Relaxed point defects in ScCuS2 (P3m1)

Each is one defect in a periodic cell, named by the atoms that it adds and removes. Nearby atoms may have rearranged, and its site needn't be the most stable one. Unless it was free, the lattice is the bulk crystal's, which may come from another functional.

One interstitial H atom (Cu12HS24Sc12, charge +1), loosely relaxed in r2SCAN+rVV10:
49
Lattice="7.4414 0 -5.9742 -3.7207 6.4444 -5.9742 3.7207 6.4444 5.9742" pbc="T T T"
Cu 5.569 5.387 -8.362
Cu 1.84 5.385 -8.346
Cu 3.655 8.621 -8.192
S 3.718 4.319 -7.527
S 1.833 7.52 -7.482
S 5.577 7.533 -7.501
Sc 5.538 3.309 -6.05
Sc 1.858 3.236 -5.951
Sc -0.013 6.45 -5.963
Sc 7.444 6.473 -5.957
Sc 3.718 6.464 -5.934
Sc 5.577 9.678 -5.935
S 3.786 2.179 -4.628
S -1.873 5.383 -4.624
S 1.852 5.383 -4.62
S 5.599 5.371 -4.612
S -0.067 8.623 -4.631
S 3.708 8.608 -4.594
S 7.448 8.604 -4.606
S 5.592 11.833 -4.61
S 7.454 2.088 -4.496
Cu -0.011 2.158 -2.374
Cu 3.711 2.154 -2.397
Cu 1.86 5.383 -2.392
Cu 5.607 5.415 -2.368
Cu 9.303 5.381 -2.403
Cu -0.006 8.596 -2.383
Cu 3.721 8.611 -2.354
Cu 7.451 8.614 -2.37
Cu 1.856 11.827 -2.377
S -0.004 4.317 -1.571
S 3.747 4.321 -1.59
S -0.006 10.736 -1.56
S 1.854 1.09 -1.548
S 7.446 4.329 -1.519
S 1.857 7.531 -1.549
S 5.591 7.546 -1.531
S 9.31 7.532 -1.528
S 3.721 10.752 -1.534
Sc 1.914 3.325 -0.163
Sc -0.01 12.818 -0.053
Sc 5.579 3.246 0.034
Sc 3.724 6.477 0.01
Sc 7.444 6.464 0.025
Sc 1.863 9.674 0.011
S 1.861 5.359 1.331
S 5.577 5.391 1.362
S 3.725 8.605 1.362
H 1.401 2.066 1.631

One interstitial H atom (Cu12HS24Sc12, charge -1), loosely relaxed in r2SCAN+rVV10:
49
Lattice="7.4414 0 -5.9742 -3.7207 6.4444 -5.9742 3.7207 6.4444 5.9742" pbc="T T T"
Cu 1.848 5.373 -8.387
Cu 5.593 5.35 -8.331
Cu 3.683 8.596 -8.329
S 3.696 4.306 -7.56
S 5.579 7.518 -7.573
S 1.826 7.509 -7.515
Sc 5.523 3.252 -6.044
Sc 3.685 6.464 -5.995
Sc 5.617 9.692 -5.995
Sc -3.524 6.564 -5.882
Sc -0.195 6.552 -5.887
H -1.86 7.502 -5.335
S 3.693 2.168 -4.669
S 1.803 5.394 -4.655
S 5.551 5.388 -4.651
S 7.44 8.547 -4.655
S 5.643 11.848 -4.657
S 7.257 2.255 -4.582
S -1.858 5.153 -4.581
S 3.76 8.612 -4.649
S 0.196 8.693 -4.578
Cu -0.044 2.195 -2.432
Cu 3.737 2.154 -2.418
Cu 1.86 5.359 -2.411
Cu 5.58 5.371 -2.407
Cu 9.308 5.381 -2.409
Cu 0.007 8.622 -2.354
Cu 3.712 8.596 -2.406
Cu 7.446 8.593 -2.412
Cu 1.854 11.801 -2.415
S 1.842 1.087 -1.795
S 3.72 4.273 -1.566
S 7.468 4.316 -1.58
S 1.864 7.484 -1.58
S 5.584 7.521 -1.573
S 9.323 7.527 -1.565
S 3.705 10.756 -1.563
S 0.022 4.279 -1.535
S 0.012 10.773 -1.541
Sc 5.633 3.257 -0.069
Sc 1.857 9.603 -0.072
Sc -0.001 6.403 -0.018
Sc 3.721 6.397 -0.03
Sc 7.486 6.469 -0.028
Sc 5.549 9.69 -0.032
Sc 1.866 2.996 0.094
S 1.862 5.306 1.321
S 5.622 5.383 1.305
S 3.717 8.558 1.293

One interstitial H atom (Cu12HS24Sc12, atomic moments summing to 0.7 μB), loosely relaxed in r2SCAN+rVV10:
49
Lattice="7.4414 0 -5.9742 -3.7207 6.4444 -5.9742 3.7207 6.4444 5.9742" pbc="T T T"
Cu 5.553 5.392 -8.361
Cu 1.849 5.378 -8.34
Cu 3.68 8.613 -8.205
S 3.725 4.311 -7.503
S 1.838 7.521 -7.498
S 5.577 7.53 -7.505
Sc 1.892 3.234 -5.953
Sc 5.651 3.25 -6.002
Sc -0.007 6.455 -5.967
Sc 7.442 6.466 -5.969
Sc 3.72 6.455 -5.943
Sc 5.566 9.673 -5.937
S 3.761 2.166 -4.627
S -1.877 5.384 -4.626
S 1.855 5.382 -4.613
S 5.602 5.377 -4.607
S -0.023 8.591 -4.608
S 3.701 8.61 -4.606
S 7.447 8.604 -4.611
S 5.578 11.828 -4.605
S 7.427 2.078 -4.505
Cu -0.003 2.168 -2.384
Cu 3.707 2.156 -2.394
Cu 1.876 5.399 -2.377
Cu 5.603 5.406 -2.368
Cu 9.3 5.379 -2.398
Cu -0.008 8.599 -2.368
Cu 3.718 8.61 -2.367
Cu 7.453 8.617 -2.372
Cu 1.847 11.826 -2.375
S -0.001 4.335 -1.601
S 3.745 4.316 -1.579
S -0.01 10.742 -1.553
S 1.85 1.082 -1.546
S 7.445 4.322 -1.518
S 1.861 7.538 -1.546
S 5.591 7.544 -1.541
S 9.315 7.526 -1.549
S 3.712 10.751 -1.533
Sc 1.867 3.277 -0.091
Sc 5.523 3.234 0.029
Sc 3.72 6.466 0.002
Sc 7.44 6.466 0.02
Sc 1.862 9.674 0.009
Sc -0.024 12.839 -0.045
S 1.853 5.376 1.339
S 5.569 5.389 1.361
S 3.727 8.608 1.352
H 1.4 2.224 1.565
